Relaxed point defects in In3Ga3Au2O12Ag4 (C2/m)

Each is one defect in a periodic cell, named by the atoms that it adds and removes. Nearby atoms may have rearranged, and its site needn't be the most stable one. Unless it was free, the lattice is the bulk crystal's, which may come from another functional.

Ga in place of one Au atom (Ag20Au9Ga16In15O60, charge +1, atomic moments summing to 0.9 μB), loosely relaxed in r2SCAN:
120
Lattice="8.1344 7.8463 0.0007 8.1344 -7.8463 0.0007 -0.001 0 -12.5349" pbc="T T T"
In 8.146 -1.574 -12.531
In 13.567 -1.565 -12.451
In 5.438 -0.004 -12.508
In 13.574 1.564 -12.513
In 5.438 3.136 -12.511
In 8.133 4.706 -12.533
O 7.238 -6.283 -11.377
O 9.966 -4.711 -11.415
O 7.242 -3.145 -11.385
O 4.51 -1.59 -11.354
O 9.979 -1.571 -11.405
O 1.83 -0.003 -11.414
O 7.247 -0.005 -11.382
O 4.505 1.562 -11.354
O 9.967 1.569 -11.407
O 7.245 3.131 -11.378
O 12.641 3.141 -11.364
O 9.962 4.7 -11.407
O 7.251 6.279 -11.366
O 12.632 -3.144 -11.341
O 12.64 0.028 -11.192
Ag 7.257 -6.293 -9.308
Ag 9.98 -4.714 -9.32
Ag 7.246 -3.137 -9.308
Au 12.635 -3.123 -9.296
Au 4.508 -1.615 -9.303
Ag 9.969 -1.573 -9.318
Ag 1.843 -0.002 -9.317
Ag 7.209 -0.004 -9.304
Ga 12.404 0.531 -9.296
Au 4.503 1.555 -9.3
Ag 9.885 1.556 -9.317
Ag 7.214 3.131 -9.302
Au 12.645 3.127 -9.306
Ag 9.952 4.712 -9.313
Ag 7.273 6.257 -9.299
O 12.629 0.04 -7.404
O 4.504 -1.588 -7.252
O 7.234 -6.284 -7.232
O 9.957 -4.713 -7.213
O 7.24 -3.142 -7.222
O 12.642 -3.142 -7.249
O 9.963 -1.568 -7.221
O 1.821 -0.009 -7.21
O 7.233 -0.005 -7.216
O 4.503 1.558 -7.244
O 9.951 1.568 -7.219
O 7.235 3.129 -7.215
O 12.641 3.145 -7.248
O 9.955 4.699 -7.208
O 7.238 6.266 -7.222
Ga 8.142 -4.708 -6.274
Ga 5.458 -3.137 -6.256
Ga 10.824 -3.142 -6.281
Ga 2.684 -1.575 -6.271
Ga 8.137 -1.571 -6.271
Ga 13.596 -1.593 -6.282
Ga 5.449 -0.006 -6.262
Ga 10.82 -0.002 -6.283
Ga 2.685 1.561 -6.275
Ga 8.128 1.562 -6.259
Ga 13.592 1.568 -6.266
Ga 5.452 3.128 -6.256
Ga 10.818 3.139 -6.263
Ga 8.135 4.697 -6.262
Ga 8.137 7.838 -6.274
O 14.421 -0.011 -5.366
O 9.029 -6.283 -5.332
O 6.321 -4.714 -5.342
O 3.634 -3.148 -5.297
O 9.045 -3.135 -5.333
O 6.318 -1.574 -5.336
O 11.79 -1.543 -5.327
O 3.634 -0.012 -5.298
O 9.042 -0.004 -5.33
O 6.315 1.561 -5.33
O 11.776 1.552 -5.318
O 3.633 3.138 -5.3
O 9.039 3.128 -5.325
O 6.318 4.698 -5.329
O 9.032 6.27 -5.326
Ag 9.041 -6.286 -3.235
Ag 6.314 -4.722 -3.225
Au 3.637 -3.143 -3.238
Ag 9.055 -3.137 -3.235
Ag 6.314 -1.567 -3.222
Au 11.788 -1.554 -3.24
Au 3.637 -0.007 -3.234
Ag 9.057 -0.008 -3.23
Ag 14.424 -0.016 -3.221
Ag 6.303 1.565 -3.218
Au 11.776 1.557 -3.242
Au 3.638 3.139 -3.239
Ag 9.043 3.135 -3.231
Ag 6.298 4.714 -3.205
Ag 9.042 6.272 -3.23
O 3.639 -3.141 -1.181
O 11.789 -1.561 -1.158
O 3.641 -0.009 -1.174
O 11.776 1.561 -1.169
O 3.641 3.135 -1.18
O 9.032 -6.283 -1.149
O 6.319 -4.72 -1.122
O 9.037 -3.139 -1.149
O 6.325 -1.564 -1.121
O 9.049 -0.003 -1.139
O 14.43 -0.016 -1.094
O 6.311 1.567 -1.117
O 9.03 3.137 -1.148
O 6.303 4.722 -1.095
O 9.035 6.27 -1.144
In 8.144 -4.711 -0.002
In 5.447 -3.139 -0.004
In 10.842 -3.145 -0.034
In 2.706 -1.576 -0.02
In 0.005 -0.005 -0.006
In 10.852 -0.002 -0.01
In 2.708 1.565 -0.029
In 8.136 1.566 -0.01
In 10.835 3.143 -0.038

Au in place of one O atom (Ag20Au11Ga15In15O59, charge +1), loosely relaxed in r2SCAN:
120
Lattice="8.1344 7.8463 0.0007 8.1344 -7.8463 0.0007 -0.001 0 -12.5349" pbc="T T T"
In 5.421 -3.135 -12.478
In 10.813 -3.14 -12.52
In 8.12 -1.568 -12.499
In 13.545 -1.57 -12.501
In 5.416 0.001 -12.486
In 10.816 0.001 -12.522
In 8.12 1.57 -12.499
In 13.544 1.572 -12.502
In 5.421 3.137 -12.478
In 10.812 3.143 -12.519
O 1.772 0.002 -11.583
O 7.244 -6.317 -11.437
O 9.936 -4.735 -11.41
O 7.23 -3.154 -11.359
O 9.945 -1.571 -11.376
O 9.945 1.573 -11.376
O 7.23 3.155 -11.36
O 9.936 4.738 -11.41
O 7.244 6.318 -11.436
O 12.611 -3.143 -11.322
O 4.473 -1.566 -11.341
O 7.22 0.001 -11.348
O 12.627 0.001 -11.336
O 4.473 1.568 -11.341
O 12.612 3.144 -11.322
Ag 0.534 -0.003 -9.81
Ag 6.916 -5.954 -9.331
Ag 9.962 -4.777 -9.309
Au 12.57 -3.187 -9.269
Ag 7.278 -3.061 -9.287
Au 4.563 -1.591 -9.287
Ag 9.981 -1.564 -9.284
Ag 7.266 0 -9.271
Au 12.642 -0.001 -9.283
Au 4.563 1.59 -9.287
Ag 9.981 1.565 -9.283
Ag 7.279 3.061 -9.288
Au 12.573 3.185 -9.268
Ag 9.962 4.776 -9.308
Ag 6.912 5.949 -9.33
Au 2.402 0 -8.061
O 7.242 -6.248 -7.232
O 10.034 -4.653 -7.19
O 7.314 -3.135 -7.198
O 12.675 -3.142 -7.213
O 4.656 -1.62 -7.21
O 10.003 -1.557 -7.173
O 7.31 -0.001 -7.179
O 12.669 -0.001 -7.226
O 4.655 1.619 -7.21
O 10.003 1.555 -7.172
O 7.314 3.133 -7.199
O 12.675 3.14 -7.212
O 10.034 4.652 -7.19
O 7.242 6.247 -7.231
Ga 8.202 -4.705 -6.292
Ga 16.217 -0.001 -6.328
Ga 8.202 4.703 -6.291
Ga 5.554 -3.158 -6.233
Ga 10.872 -3.101 -6.24
Ga 2.832 -1.703 -6.2
Ga 8.204 -1.568 -6.224
Ga 13.612 -1.581 -6.248
Ga 5.554 -0.001 -6.231
Ga 10.87 -0.001 -6.238
Ga 8.204 1.565 -6.224
Ga 13.613 1.579 -6.249
Ga 2.833 1.702 -6.2
Ga 10.872 3.099 -6.24
Ga 5.553 3.156 -6.233
O 9.135 -6.364 -5.456
O 9.135 6.362 -5.454
O 6.39 -4.718 -5.314
O 9.094 -3.157 -5.292
O 6.396 -1.574 -5.284
O 11.822 -1.565 -5.261
O 3.673 0 -5.341
O 9.099 -0.002 -5.276
O 14.493 -0.001 -5.348
O 6.397 1.572 -5.285
O 11.822 1.563 -5.261
O 9.094 3.154 -5.292
O 6.39 4.715 -5.314
O 3.712 -3.171 -5.249
O 3.712 3.17 -5.249
Ag 9.084 -6.285 -3.337
Au 3.662 0.001 -3.261
Ag 9.085 6.288 -3.335
Ag 6.338 -4.706 -3.199
Au 3.67 -3.155 -3.192
Ag 9.067 -3.142 -3.201
Ag 6.346 -1.569 -3.174
Au 11.786 -1.57 -3.199
Ag 9.07 -0.001 -3.184
Ag 14.421 -0.001 -3.249
Ag 6.347 1.568 -3.175
Au 11.786 1.57 -3.199
Ag 9.067 3.143 -3.2
Au 3.67 3.155 -3.192
Ag 6.337 4.703 -3.198
O 9.023 -6.22 -1.252
O 9.023 6.222 -1.251
O 3.648 0.001 -1.205
O 14.367 0.001 -1.164
O 6.285 -4.701 -1.1
O 3.631 -3.153 -1.149
O 9.019 -3.125 -1.121
O 6.3 -1.57 -1.082
O 11.743 -1.57 -1.143
O 9.016 0.001 -1.106
O 6.3 1.572 -1.082
O 11.743 1.574 -1.143
O 9.019 3.128 -1.121
O 3.631 3.156 -1.149
O 6.285 4.704 -1.099
In 16.248 0.001 -0.241
In 2.687 -1.57 -0.064
In 2.687 1.573 -0.064
In 8.123 -4.712 -0.01
In 8.123 4.713 -0.009

In in place of one O atom (Ag20Au10Ga15In16O59, charge +1), loosely relaxed in r2SCAN:
120
Lattice="8.1344 7.8463 0.0007 8.1344 -7.8463 0.0007 -0.001 0 -12.5349" pbc="T T T"
In 8.161 -4.69 -12.495
In 5.459 -3.117 -12.464
In 10.864 -3.115 -12.517
In 2.735 -1.556 -12.528
In 8.165 -1.551 -12.477
In 5.46 0.017 -12.47
In 2.736 1.591 -12.529
In 8.163 1.588 -12.477
In 5.457 3.154 -12.456
In 10.861 3.152 -12.518
In 8.162 4.725 -12.496
O 12.755 0.022 -11.607
O 7.183 -6.331 -11.443
O 9.987 -4.693 -11.366
O 12.698 -3.054 -11.379
O 10.007 -1.539 -11.366
O 1.812 0.018 -11.418
O 10.007 1.573 -11.369
O 12.7 3.089 -11.389
O 9.986 4.729 -11.366
O 7.185 6.367 -11.441
O 7.265 -3.133 -11.328
O 4.521 -1.554 -11.311
O 7.262 0.018 -11.324
O 4.52 1.585 -11.309
O 7.266 3.169 -11.324
In 14.171 0.038 -10.024
Ag 7.651 -5.743 -9.285
Ag 10.166 -4.615 -9.278
Au 12.684 -3.084 -9.318
Ag 7.203 -2.985 -9.257
Au 4.497 -1.558 -9.261
Ag 9.982 -1.534 -9.271
Ag 1.823 -0.001 -9.318
Ag 9.983 1.53 -9.274
Au 4.501 1.555 -9.259
Ag 7.21 2.989 -9.257
Au 12.68 3.088 -9.326
Ag 10.131 4.625 -9.28
Ag 7.592 5.762 -9.295
Ag 7.214 0 -9.247
Au 12.411 -0.025 -8.027
O 12.604 -3.2 -7.258
O 12.602 3.167 -7.263
O 7.25 -6.239 -7.204
O 9.937 -4.719 -7.185
O 7.179 -3.138 -7.182
O 4.46 -1.574 -7.21
O 9.822 -1.642 -7.174
O 1.793 -0.018 -7.21
O 7.17 -0.019 -7.165
O 4.46 1.542 -7.209
O 9.822 1.604 -7.177
O 7.179 3.1 -7.18
O 9.933 4.683 -7.185
O 7.25 6.195 -7.197
Ga 13.584 -1.686 -6.28
Ga 16.24 -0.019 -6.312
Ga 13.581 1.643 -6.291
Ga 10.768 3.125 -6.251
Ga 8.111 -4.716 -6.225
Ga 10.767 -3.162 -6.244
Ga 5.395 -3.132 -6.239
Ga 2.646 -1.584 -6.24
Ga 8.056 -1.6 -6.219
Ga 5.399 -0.018 -6.217
Ga 10.669 -0.018 -6.23
Ga 2.647 1.548 -6.24
Ga 8.055 1.562 -6.22
Ga 5.397 3.093 -6.239
Ga 8.113 4.675 -6.224
O 14.344 -0.02 -5.478
O 9.003 -6.311 -5.312
O 6.27 -4.701 -5.322
O 3.592 -3.16 -5.268
O 8.984 -3.175 -5.268
O 6.259 -1.586 -5.279
O 11.737 -1.584 -5.343
O 3.586 -0.017 -5.263
O 8.963 -0.02 -5.274
O 6.259 1.547 -5.278
O 11.735 1.55 -5.346
O 3.592 3.125 -5.264
O 8.985 3.136 -5.27
O 6.27 4.658 -5.316
O 9.005 6.274 -5.311
Ag 14.434 -0.003 -3.382
Au 11.726 -1.589 -3.291
Au 11.725 1.587 -3.295
Ag 9.061 -6.265 -3.228
Ag 6.317 -4.66 -3.231
Au 3.633 -3.143 -3.203
Ag 9.032 -3.148 -3.172
Ag 6.288 -1.566 -3.163
Au 3.623 -0.001 -3.201
Ag 9.01 -0.004 -3.174
Ag 6.287 1.562 -3.162
Au 3.63 3.141 -3.199
Ag 9.033 3.146 -3.173
Ag 6.314 4.648 -3.225
Ag 9.063 6.262 -3.227
O 14.535 0.016 -1.306
O 11.714 -1.573 -1.243
O 11.71 1.609 -1.246
O 9.081 -6.214 -1.142
O 6.379 -4.618 -1.144
O 3.666 -3.127 -1.137
O 9.055 -3.117 -1.085
O 6.34 -1.549 -1.061
O 3.661 0.017 -1.14
O 9.041 0.019 -1.093
O 6.337 1.588 -1.058
O 3.668 3.161 -1.135
O 9.052 3.153 -1.086
O 6.375 4.656 -1.137
O 9.081 6.251 -1.142
In 13.577 1.603 -0.252
In 13.576 -1.566 -0.238
In 0.05 0.018 -0.122
In 10.869 0.016 -0.018

In in place of one O atom (Ag20Au10Ga15In16O59, charge +3), loosely relaxed in r2SCAN:
120
Lattice="8.1344 7.8463 0.0007 8.1344 -7.8463 0.0007 -0.001 0 -12.5349" pbc="T T T"
In 8.146 -4.709 -12.49
In 5.434 -3.142 -12.451
In 2.703 -1.571 -12.522
In 8.14 -1.568 -12.462
In 0.011 -0.001 -12.528
In 5.437 -0.009 -12.473
In 2.708 1.566 -12.529
In 8.143 1.565 -12.483
In 13.582 1.563 -12.509
In 5.449 3.121 -12.517
In 10.848 3.135 -12.528
In 8.15 4.702 -12.51
O 12.56 -0.068 -11.55
O 7.237 -6.292 -11.357
O 9.984 -4.679 -11.385
O 12.651 -3.108 -11.384
O 10.105 -1.497 -11.356
O 1.823 0.002 -11.38
O 10.028 1.474 -11.436
O 7.242 3.14 -11.351
O 9.965 4.689 -11.374
O 7.198 6.279 -11.401
O 7.258 -3.139 -11.309
O 4.499 -1.571 -11.301
O 7.256 -0.004 -11.324
O 4.512 1.585 -11.322
O 12.638 3.091 -11.308
In 11.584 -0.729 -9.848
Ag 7.384 -6.213 -9.296
Ag 9.991 -4.74 -9.304
Au 12.66 -3.211 -9.34
Ag 9.267 -1.885 -9.255
Au 4.481 -1.549 -9.255
Ag 1.854 -0.004 -9.292
Ag 7.135 0.047 -9.263
Au 4.506 1.594 -9.276
Ag 9.916 1.58 -9.349
Au 12.625 3.087 -9.257
Ag 7.25 3.154 -9.287
Ag 9.986 4.72 -9.292
Ag 7.289 6.261 -9.324
Ag 6.958 -3.247 -9.249
Au 13.326 0.233 -8.247
O 12.669 -3.157 -7.288
O 7.261 -6.233 -7.191
O 9.962 -4.677 -7.205
O 7.214 -3.122 -7.171
O 4.499 -1.537 -7.199
O 9.929 -1.543 -7.218
O 1.836 0.027 -7.184
O 7.212 0.017 -7.189
O 4.503 1.591 -7.224
O 9.955 1.561 -7.237
O 7.25 3.146 -7.209
O 12.663 3.185 -7.194
O 9.983 4.721 -7.189
O 7.306 6.266 -7.217
Ga 10.829 -3.119 -6.298
Ga 13.679 -1.665 -6.259
Ga 0.049 0.016 -6.257
Ga 8.102 1.596 -6.257
Ga 10.83 3.165 -6.277
Ga 8.191 4.696 -6.251
Ga 8.183 -4.649 -6.224
Ga 5.438 -3.067 -6.202
Ga 8.089 -1.554 -6.223
Ga 2.698 -1.541 -6.229
Ga 5.436 0.027 -6.218
Ga 10.675 0.02 -6.214
Ga 2.697 1.593 -6.24
Ga 5.456 3.121 -6.25
Ga 13.656 1.745 -6.096
O 11.823 -1.464 -5.46
O 14.393 0.021 -5.426
O 11.795 1.507 -5.388
O 9.037 -6.244 -5.305
O 3.636 -3.132 -5.252
O 9.063 -3.09 -5.306
O 6.31 -1.534 -5.276
O 3.632 0.035 -5.257
O 8.986 0.023 -5.305
O 6.314 1.592 -5.303
O 9.067 3.122 -5.319
O 3.639 3.194 -5.296
O 6.345 4.692 -5.334
O 9.042 6.292 -5.3
O 6.364 -4.63 -5.246
Au 11.806 -1.552 -3.372
Ag 14.458 0.011 -3.27
Au 11.807 1.579 -3.306
Ag 9.064 -6.258 -3.201
Au 3.645 -3.136 -3.187
Ag 9.063 -3.106 -3.191
Ag 6.287 -1.557 -3.153
Au 3.642 0.018 -3.194
Ag 8.946 0.003 -3.224
Ag 6.297 1.573 -3.181
Ag 9.076 3.127 -3.205
Au 3.645 3.164 -3.231
Ag 6.35 4.678 -3.228
Ag 9.066 6.282 -3.202
Ag 6.346 -4.657 -3.135
O 11.771 -1.63 -1.311
O 11.81 1.643 -1.255
O 8.955 -0.024 -1.153
O 14.475 0.033 -1.161
O 3.648 3.123 -1.171
O 9.042 -6.26 -1.115
O 6.325 -4.69 -1.055
O 3.646 -3.138 -1.128
O 9.028 -3.105 -1.086
O 6.323 -1.582 -1.051
O 3.642 -0.003 -1.136
O 6.33 1.544 -1.08
O 9.046 3.112 -1.109
O 6.347 4.658 -1.141
O 9.041 6.268 -1.12
In 10.841 0.018 -0.342
In 10.855 -3.149 -0.057
In 13.603 -1.584 -0.13

In in place of one O atom (Ag20Au10Ga15In16O59, charge +2, atomic moments summing to 0.8 μB), loosely relaxed in r2SCAN:
120
Lattice="8.1344 7.8463 0.0007 8.1344 -7.8463 0.0007 -0.001 0 -12.5349" pbc="T T T"
In 8.127 -4.722 -12.463
In 5.421 -3.151 -12.45
In 2.694 -1.577 -12.511
In 8.128 -1.579 -12.497
In 5.428 -0.013 -12.473
In 2.699 1.558 -12.514
In 8.134 1.559 -12.503
In 13.564 1.554 -12.503
In 5.439 3.119 -12.511
In 10.833 3.126 -12.533
In 8.138 4.699 -12.503
In 8.132 7.839 -12.495
O 12.54 -0.075 -11.583
O 10.014 1.461 -11.469
O 9.975 -4.684 -11.383
O 12.633 -3.117 -11.397
O 10.065 -1.516 -11.45
O 1.817 -0.007 -11.363
O 7.237 3.127 -11.357
O 9.954 4.681 -11.371
O 7.18 6.268 -11.39
O 7.209 -6.303 -11.325
O 7.241 -3.139 -11.312
O 4.492 -1.576 -11.299
O 7.251 -0.013 -11.344
O 4.506 1.576 -11.319
O 12.618 3.087 -11.306
In 11.491 -0.772 -9.929
Ag 9.912 1.612 -9.362
Ag 9.987 -4.759 -9.298
Au 12.678 -3.205 -9.337
Ag 9.2 -1.955 -9.258
Au 4.485 -1.542 -9.251
Ag 1.847 0.001 -9.273
Ag 7.149 0.052 -9.276
Au 4.514 1.591 -9.27
Au 12.601 3.091 -9.254
Ag 7.254 3.16 -9.289
Ag 9.977 4.73 -9.286
Ag 7.241 6.293 -9.307
Ag 7.269 -6.289 -9.25
Ag 6.915 -3.292 -9.246
Au 13.012 0.212 -8.081
O 12.695 -3.168 -7.279
O 7.337 -6.198 -7.16
O 9.995 -4.676 -7.2
O 7.234 -3.114 -7.172
O 9.939 -1.555 -7.216
O 4.518 -1.525 -7.198
O 1.862 0.035 -7.168
O 7.231 0.026 -7.199
O 4.527 1.591 -7.219
O 9.956 1.603 -7.241
O 7.271 3.161 -7.21
O 12.668 3.224 -7.2
O 10.001 4.74 -7.184
O 7.334 6.285 -7.21
Ga 10.856 -3.11 -6.304
Ga 13.697 -1.628 -6.267
Ga 10.737 0.03 -6.284
Ga 8.134 1.608 -6.267
Ga 5.481 3.139 -6.253
Ga 10.847 3.176 -6.272
Ga 8.209 -4.649 -6.222
Ga 5.462 -3.064 -6.204
Ga 2.718 -1.533 -6.22
Ga 8.129 -1.545 -6.234
Ga 0.071 0.036 -6.237
Ga 5.464 0.035 -6.222
Ga 2.724 1.6 -6.228
Ga 8.206 4.72 -6.249
Ga 13.693 1.728 -6.128
O 11.842 -1.475 -5.449
O 14.457 0.03 -5.373
O 11.812 1.541 -5.38
O 9.087 -6.233 -5.272
O 6.369 -4.628 -5.25
O 9.082 -3.094 -5.306
O 6.339 -1.524 -5.282
O 9.033 0.039 -5.336
O 6.342 1.602 -5.307
O 9.079 3.146 -5.315
O 3.668 3.193 -5.291
O 6.366 4.713 -5.335
O 9.07 6.303 -5.284
O 3.656 -3.112 -5.245
O 3.664 0.039 -5.247
Au 11.811 -1.563 -3.383
Ag 8.969 0.011 -3.264
Au 11.806 1.598 -3.315
Ag 9.075 -6.258 -3.174
Au 3.648 -3.126 -3.183
Ag 9.055 -3.127 -3.204
Ag 6.297 -1.556 -3.163
Au 3.651 0.016 -3.186
Ag 14.49 0.02 -3.246
Ag 6.31 1.579 -3.188
Au 3.656 3.149 -3.232
Ag 9.074 3.142 -3.209
Ag 6.356 4.688 -3.231
Ag 9.071 6.288 -3.186
Ag 6.342 -4.664 -3.138
O 11.768 -1.646 -1.333
O 11.802 1.649 -1.266
O 8.933 -0.024 -1.196
O 3.64 3.102 -1.173
O 9.028 -6.271 -1.088
O 3.634 -3.14 -1.123
O 9.001 -3.142 -1.107
O 6.3 -1.59 -1.06
O 3.63 -0.009 -1.127
O 14.478 0.027 -1.148
O 6.313 1.543 -1.084
O 9.032 3.12 -1.117
O 6.342 4.653 -1.141
O 9.031 6.27 -1.102
O 6.314 -4.703 -1.047
In 10.828 0.01 -0.392
In 10.839 -3.164 -0.088
In 13.589 -1.592 -0.131

In in place of one Ag atom (Ag19Au10Ga15In16O60, charge +2), loosely relaxed in r2SCAN:
120
Lattice="8.1344 7.8463 0.0007 8.1344 -7.8463 0.0007 -0.001 0 -12.5349" pbc="T T T"
In 8.142 -4.711 -12.523
In 5.44 -3.145 -12.52
In 13.573 -1.564 -12.514
In 0.002 0.001 -12.525
In 13.573 1.565 -12.514
In 5.44 3.148 -12.52
In 8.143 4.712 -12.523
O 7.242 -6.272 -11.373
O 9.975 -4.709 -11.395
O 7.24 -3.121 -11.367
O 12.643 -3.143 -11.351
O 4.521 -1.558 -11.351
O 9.955 -1.565 -11.403
O 1.843 0.001 -11.399
O 12.638 0 -11.352
O 4.522 1.558 -11.351
O 9.955 1.565 -11.402
O 7.24 3.121 -11.368
O 12.644 3.143 -11.351
O 9.975 4.71 -11.396
O 7.243 6.272 -11.374
O 7.217 0 -11.287
Ag 7.221 -6.285 -9.3
Ag 9.977 -4.719 -9.31
Ag 7.253 -3.145 -9.304
Au 12.639 -3.142 -9.3
Au 4.519 -1.6 -9.309
Ag 9.984 -1.571 -9.318
Ag 1.803 0 -9.311
In 6.746 -0.002 -9.313
Au 12.639 0.001 -9.3
Au 4.515 1.606 -9.308
Ag 9.985 1.573 -9.317
Ag 7.253 3.147 -9.304
Au 12.64 3.146 -9.3
Ag 9.978 4.721 -9.311
Ag 7.22 6.286 -9.301
O 4.51 -1.572 -7.265
O 7.218 0.001 -7.333
O 4.51 1.573 -7.265
O 7.234 -6.275 -7.216
O 9.962 -4.713 -7.214
O 7.238 -3.131 -7.232
O 12.639 -3.143 -7.247
O 9.95 -1.572 -7.222
O 1.829 0 -7.214
O 12.633 0 -7.245
O 9.95 1.573 -7.221
O 7.238 3.133 -7.232
O 12.639 3.143 -7.247
O 9.962 4.714 -7.215
O 7.234 6.276 -7.216
Ga 8.136 -4.72 -6.265
Ga 5.454 -3.149 -6.26
Ga 10.828 -3.143 -6.273
Ga 2.674 -1.57 -6.264
Ga 8.154 -1.595 -6.27
Ga 13.583 -1.566 -6.259
Ga 10.821 0 -6.283
Ga 16.264 0 -6.263
Ga 2.674 1.571 -6.264
Ga 8.154 1.595 -6.27
Ga 13.583 1.566 -6.259
Ga 5.454 3.149 -6.26
Ga 10.828 3.143 -6.273
Ga 8.136 4.72 -6.265
Ga 5.433 0.001 -6.218
O 6.333 -1.552 -5.363
O 8.997 -0.001 -5.364
O 6.333 1.552 -5.362
O 9.037 -6.281 -5.325
O 6.32 -4.701 -5.337
O 3.643 -3.123 -5.302
O 9.038 -3.148 -5.333
O 11.756 -1.572 -5.301
O 3.639 0 -5.306
O 14.447 0 -5.332
O 11.756 1.572 -5.3
O 3.642 3.123 -5.301
O 9.039 3.148 -5.333
O 6.321 4.702 -5.337
O 9.037 6.281 -5.325
Ag 9.042 -6.279 -3.226
Ag 6.312 -4.709 -3.219
Ag 9.056 -3.151 -3.23
Au 3.645 -3.131 -3.236
Ag 6.323 -1.571 -3.231
Au 11.764 -1.57 -3.236
Au 3.638 0.001 -3.242
Ag 9.042 0 -3.239
Ag 14.44 0.001 -3.217
Ag 6.323 1.573 -3.23
Au 11.764 1.571 -3.236
Au 3.645 3.132 -3.236
Ag 9.056 3.151 -3.23
Ag 6.312 4.71 -3.219
Ag 9.042 6.279 -3.226
O 3.644 -3.13 -1.172
O 11.768 -1.571 -1.174
O 3.625 0.001 -1.183
O 11.768 1.572 -1.174
O 3.644 3.131 -1.172
O 9.034 -6.278 -1.138
O 6.323 -4.706 -1.112
O 9.039 -3.147 -1.139
O 6.332 -1.567 -1.112
O 9.015 0 -1.127
O 14.453 0 -1.115
O 6.331 1.568 -1.11
O 9.039 3.148 -1.139
O 6.323 4.708 -1.112
O 9.034 6.28 -1.138
In 10.846 -3.139 -0.02
In 2.701 -1.57 -0.026
In 8.149 -1.581 -0.002
In 5.424 -0.001 -0.044
In 10.847 0.001 -0.021
In 2.699 1.572 -0.026
In 8.151 1.581 -0.002
In 10.846 3.139 -0.019

In in place of one Ag atom (Ag19Au10Ga15In16O60, charge +1, atomic moments summing to 0.8 μB), loosely relaxed in r2SCAN:
120
Lattice="8.1344 7.8463 0.0007 8.1344 -7.8463 0.0007 -0.001 0 -12.5349" pbc="T T T"
In 8.141 -4.709 -12.524
In 5.44 -3.145 -12.523
In 13.573 -1.567 -12.511
In 0.008 0.001 -12.527
In 13.574 1.569 -12.511
In 5.44 3.145 -12.522
In 8.142 4.711 -12.523
O 7.243 -6.275 -11.377
O 9.97 -4.708 -11.399
O 7.242 -3.125 -11.382
O 12.644 -3.141 -11.352
O 4.516 -1.561 -11.371
O 9.957 -1.566 -11.411
O 1.837 0 -11.4
O 7.235 0 -11.378
O 12.642 0.001 -11.354
O 4.516 1.562 -11.369
O 9.957 1.567 -11.411
O 7.243 3.127 -11.381
O 12.644 3.142 -11.351
O 9.971 4.71 -11.398
O 7.243 6.276 -11.377
Ag 7.223 -6.283 -9.3
Ag 9.968 -4.714 -9.31
Ag 7.248 -3.149 -9.306
Au 12.639 -3.141 -9.299
Au 4.502 -1.603 -9.309
Ag 9.978 -1.572 -9.317
Ag 1.81 0 -9.309
In 6.806 -0.001 -9.321
Au 12.638 0.001 -9.299
Au 4.501 1.603 -9.307
Ag 9.979 1.574 -9.317
Au 12.64 3.142 -9.299
Ag 7.248 3.151 -9.305
Ag 9.968 4.715 -9.309
Ag 7.222 6.284 -9.3
O 7.233 0.001 -7.253
O 7.234 -6.277 -7.214
O 9.958 -4.71 -7.211
O 7.236 -3.135 -7.221
O 12.639 -3.139 -7.245
O 4.5 -1.578 -7.247
O 9.954 -1.572 -7.212
O 1.824 0 -7.208
O 12.637 0 -7.243
O 4.501 1.577 -7.245
O 9.954 1.572 -7.211
O 7.235 3.136 -7.22
O 12.638 3.14 -7.244
O 9.957 4.711 -7.21
O 7.234 6.277 -7.214
Ga 8.134 -4.714 -6.266
Ga 5.449 -3.146 -6.259
Ga 10.825 -3.139 -6.271
Ga 2.679 -1.573 -6.267
Ga 8.148 -1.585 -6.262
Ga 13.584 -1.566 -6.259
Ga 10.823 0 -6.277
Ga 16.266 0 -6.264
Ga 2.679 1.573 -6.267
Ga 8.148 1.585 -6.262
Ga 13.585 1.566 -6.259
Ga 5.449 3.147 -6.258
Ga 10.825 3.139 -6.271
Ga 8.134 4.714 -6.266
Ga 5.438 0 -6.217
O 9.037 -6.278 -5.324
O 6.317 -4.705 -5.334
O 3.634 -3.136 -5.295
O 9.037 -3.145 -5.329
O 6.322 -1.564 -5.346
O 11.765 -1.57 -5.297
O 3.635 0 -5.3
O 9.022 0 -5.341
O 14.451 0 -5.33
O 6.322 1.565 -5.345
O 11.765 1.571 -5.296
O 3.633 3.138 -5.295
O 9.038 3.145 -5.328
O 6.317 4.706 -5.333
O 9.037 6.279 -5.324
Ag 9.045 -6.277 -3.227
Ag 6.312 -4.713 -3.22
Ag 9.056 -3.151 -3.232
Au 3.64 -3.138 -3.234
Ag 6.319 -1.58 -3.232
Au 11.773 -1.57 -3.234
Au 3.63 0 -3.241
Ag 9.053 0 -3.238
Ag 14.444 0 -3.216
Ag 6.318 1.581 -3.232
Au 11.773 1.57 -3.234
Au 3.639 3.139 -3.233
Ag 9.056 3.151 -3.231
Ag 6.311 4.713 -3.219
Ag 9.044 6.277 -3.227
O 3.638 -3.136 -1.174
O 11.774 -1.571 -1.174
O 3.62 0.001 -1.187
O 11.773 1.572 -1.173
O 3.638 3.137 -1.173
O 9.035 -6.276 -1.14
O 6.322 -4.71 -1.117
O 9.044 -3.152 -1.145
O 6.324 -1.577 -1.131
O 9.035 0.001 -1.146
O 14.455 0.001 -1.113
O 6.324 1.578 -1.131
O 9.044 3.153 -1.144
O 6.322 4.711 -1.115
O 9.035 6.279 -1.14
In 10.845 -3.137 -0.017
In 2.701 -1.57 -0.023
In 8.149 -1.58 -0.021
In 5.429 0.001 -0.05
In 10.847 0 -0.021
In 2.701 1.57 -0.023
In 8.149 1.58 -0.02
In 10.846 3.14 -0.016
